Relaxed crystal structures

Sr2GaRuO6 (I4/m), relaxed in r2SCAN:
{"group": "I4/m", "cell": {"a": 5.49, "c": 7.865}, "sites": [["Sr", "4d", 0, 0.5, 0.25], ["Ga", "2a", 0, 0, 0], ["Ru", "2b", 0, 0, 0.5], ["O", "4e", 0, 0, 0.2519], ["O", "8h", 0.2198, 0.2821, 0]]}

TlSr2RuO6 (P21/c), relaxed in r2SCAN:
{"group": "P2_1/n", "cell": {"a": 5.739, "b": 5.841, "c": 8.132, "beta": 90.26}, "sites": [["Sr", "4e", 0.9897, 0.0453, 0.2498], ["Tl", "2c", 0, 0.5, 0], ["Ru", "2b", 0.5, 0, 0], ["O", "4e", 0.0849, 0.4742, 0.2678], ["O", "4e", 0.6868, 0.2738, 0.0476], ["O", "4e", 0.2248, 0.1908, 0.9581]]}

Sr2InRuO6 (R-3), relaxed in r2SCAN:
{"group": "R-3", "cell": {"a": 5.733, "c": 13.741}, "sites": [["Sr", "6c", 0, 0, 0.2518], ["In", "3a", 0, 0, 0], ["Ru", "3b", 0, 0, 0.5], ["O", "18f", 0.1136, 0.3512, 0.086]]}

Sr2InRuO6 (Cm), relaxed in r2SCAN:
{"group": "Cm", "cell": {"a": 10.023, "b": 5.719, "c": 14.332, "beta": 92.55}, "sites": [["Sr", "2a", 0, 0, 0], ["Sr", "2a", 0.0053, 0, 0.7087], ["Sr", "2a", 0.3266, 0, 0.85], ["Sr", "2a", 0.3454, 0, 0.3477], ["Sr", "2a", 0.6582, 0, 0.4931], ["Sr", "2a", 0.6698, 0, 0.1872], ["In", "2a", 0.3286, 0, 0.099], ["In", "2a", 0.339, 0, 0.603], ["In", "2a", 0.6768, 0, 0.7487], ["Ru", "2a", 0.0127, 0, 0.2561], ["Ru", "2a", 0.6491, 0, 0.946], ["Ru", "2a", 0.9786, 0, 0.4454], ["O", "2a", 0.1148, 0, 0.5392], ["O", "2a", 0.1921, 0, 0.2119], ["O", "2a", 0.4672, 0, 0.9958], ["O", "2a", 0.5441, 0, 0.6363], ["O", "2a", 0.814, 0, 0.8861], ["O", "2a", 0.8475, 0, 0.326], ["O", "4b", 0.0698, 0.2284, 0.3603], ["O", "4b", 0.0862, 0.2624, 0.8533], ["O", "4b", 0.2042, 0.2623, 0.0378], ["O", "4b", 0.3051, 0.2442, 0.7055], ["O", "4b", 0.3707, 0.2554, 0.4922], ["O", "4b", 0.452, 0.2555, 0.1761]]}
